Relaxed structures: P4/mmm MnIr(110) on P-3m1 CaCd2Sb2(0001)

4 cells of MnIr(110) on 3 of CaCd2Sb2(0001), with [1-12] along [1-100]; the film is strained by +4.7% and −2.8% in the plane and −1.1% along its normal. The learned potential PET-MAD placed the film on the substrate, for up to three pairs of terminations. DFT then relaxed up to 6 Å on each side of the interface, with the rest of the substrate held and the rest of the film rigid, and the same atoms of each slab alone.

The interface (9 Ca, 18 Cd, 24 Ir, 24 Mn and 18 Sb atoms), relaxed in r2SCAN+rVV10:
93
Lattice="0 8.0813 0 -6.9986 -4.0407 0 0 0 44.8" pbc="T T F"
Cd -4.668 -2.693 6.538
Cd -2.335 1.348 6.538
Cd -0.002 5.389 6.538
Sb -2.335 -1.343 7.081
Sb -4.668 2.697 7.081
Sb -0.002 2.697 7.081
Ca -4.665 0 9.045
Ca 0.001 0 9.045
Ca -2.332 4.041 9.045
Sb -4.666 -2.694 10.816
Sb -2.333 1.347 10.816
Sb 0 5.388 10.816
Cd -2.333 -1.347 11.83
Cd -4.666 2.694 11.83
Cd 0 2.694 11.83
Cd -4.666 -2.694 13.794
Cd -2.333 1.347 13.794
Cd 0 5.388 13.794
Sb -2.333 -1.347 14.808
Sb -4.666 2.694 14.808
Sb 0 2.694 14.808
Ca -4.666 0 16.601
Ca 0 0 16.601
Ca -2.333 4.041 16.601
Sb -4.666 -2.694 18.395
Sb -2.333 1.347 18.395
Sb 0 5.388 18.395
Cd -2.333 -1.347 19.409
Cd -4.666 2.694 19.409
Cd 0 2.694 19.409
Cd -4.666 -2.694 21.373
Cd -2.333 1.347 21.373
Cd 0 5.388 21.373
Sb -2.378 -1.369 22.407
Sb -4.614 2.665 22.376
Sb -0.003 2.746 22.41
Ca -6.968 4.024 23.725
Ca -4.695 0.026 24.401
Ca -2.375 4.065 24.399
Sb -2.706 1.571 26.34
Cd -6.662 -2.56 26.503
Cd -5.227 3.029 26.477
Cd -1.109 7.064 26.491
Sb -3.796 -2.084 26.667
Sb -0.093 4.341 26.667
Ir -5.475 -0.929 28.601
Ir -1.921 5.224 28.602
Mn -2.846 -0.294 28.656
Ir -3.752 2.169 28.723
Mn -1.165 2.625 28.659
Ir -0.172 0.099 28.826
Mn -6.282 1.675 28.782
Mn -4.587 4.614 28.783
Mn -6.298 -2.377 30.634
Ir -3.675 -1.864 30.563
Mn -4.588 0.613 30.61
Ir -1.952 1.131 30.614
Mn -2.818 3.678 30.604
Ir -0.215 4.128 30.564
Mn -1.082 6.653 30.643
Ir -5.433 3.143 30.669
Ir -5.442 -0.884 32.559
Mn -2.82 -0.385 32.556
Ir -0.194 0.12 32.563
Mn -6.331 1.618 32.552
Ir -3.694 2.14 32.561
Mn -1.071 2.645 32.555
Mn -4.561 4.686 32.55
Ir -1.95 5.164 32.559
Mn -6.323 -2.403 34.483
Ir -3.698 -1.898 34.483
Mn -4.573 0.627 34.483
Ir -1.948 1.132 34.483
Ir -5.448 3.153 34.483
Mn -2.823 3.658 34.483
Ir -0.199 4.163 34.483
Mn -1.074 6.688 34.483
Ir -5.448 -0.888 36.391
Mn -2.823 -0.383 36.391
Ir -0.199 0.122 36.391
Mn -6.323 1.637 36.391
Ir -3.698 2.142 36.391
Mn -1.074 2.647 36.391
Mn -4.573 4.668 36.391
Ir -1.948 5.173 36.391
Mn -6.323 -2.403 38.299
Ir -3.698 -1.898 38.299
Mn -4.573 0.627 38.299
Ir -1.948 1.132 38.299
Ir -5.448 3.153 38.299
Mn -2.823 3.658 38.299
Ir -0.199 4.163 38.299
Mn -1.074 6.688 38.299

The strained slab of P4/mmm MnIr(110) alone (24 Ir and 24 Mn atoms), relaxed in r2SCAN+rVV10:
48
Lattice="0 8.0813 0 -6.9986 -4.0407 0 0 0 23.04" pbc="T T F"
Mn -5.316 -2.988 6.614
Mn -3.567 0.042 6.614
Mn -1.817 3.073 6.614
Mn -0.067 6.104 6.614
Ir -6.189 -0.459 6.792
Ir -0.94 0.551 6.792
Ir -4.439 2.571 6.792
Ir -2.689 5.602 6.792
Ir -4.438 -1.468 8.63
Mn -1.815 -0.964 8.612
Mn -5.314 1.056 8.612
Ir -2.689 1.562 8.63
Mn -0.065 2.067 8.612
Ir -6.188 3.583 8.63
Mn -3.564 4.087 8.612
Ir -0.939 4.593 8.63
Mn -5.314 -2.985 10.543
Mn -3.565 0.045 10.543
Mn -1.815 3.076 10.543
Mn -0.065 6.106 10.543
Ir -6.189 -0.46 10.564
Ir -0.94 0.55 10.564
Ir -4.44 2.57 10.564
Ir -2.69 5.601 10.564
Ir -4.439 -1.47 12.474
Mn -1.815 -0.965 12.474
Mn -5.314 1.056 12.474
Ir -2.689 1.561 12.474
Mn -0.065 2.066 12.474
Ir -6.189 3.581 12.474
Mn -3.564 4.086 12.474
Ir -0.94 4.591 12.474
Mn -5.314 -2.985 14.382
Ir -6.189 -0.46 14.382
Mn -3.564 0.045 14.382
Ir -0.94 0.55 14.382
Ir -4.439 2.571 14.382
Mn -1.815 3.076 14.382
Ir -2.689 5.601 14.382
Mn -0.065 6.106 14.382
Ir -4.439 -1.47 16.291
Mn -1.815 -0.965 16.291
Mn -5.314 1.056 16.291
Ir -2.689 1.561 16.291
Mn -0.065 2.066 16.291
Ir -6.189 3.581 16.291
Mn -3.564 4.086 16.291
Ir -0.94 4.591 16.291
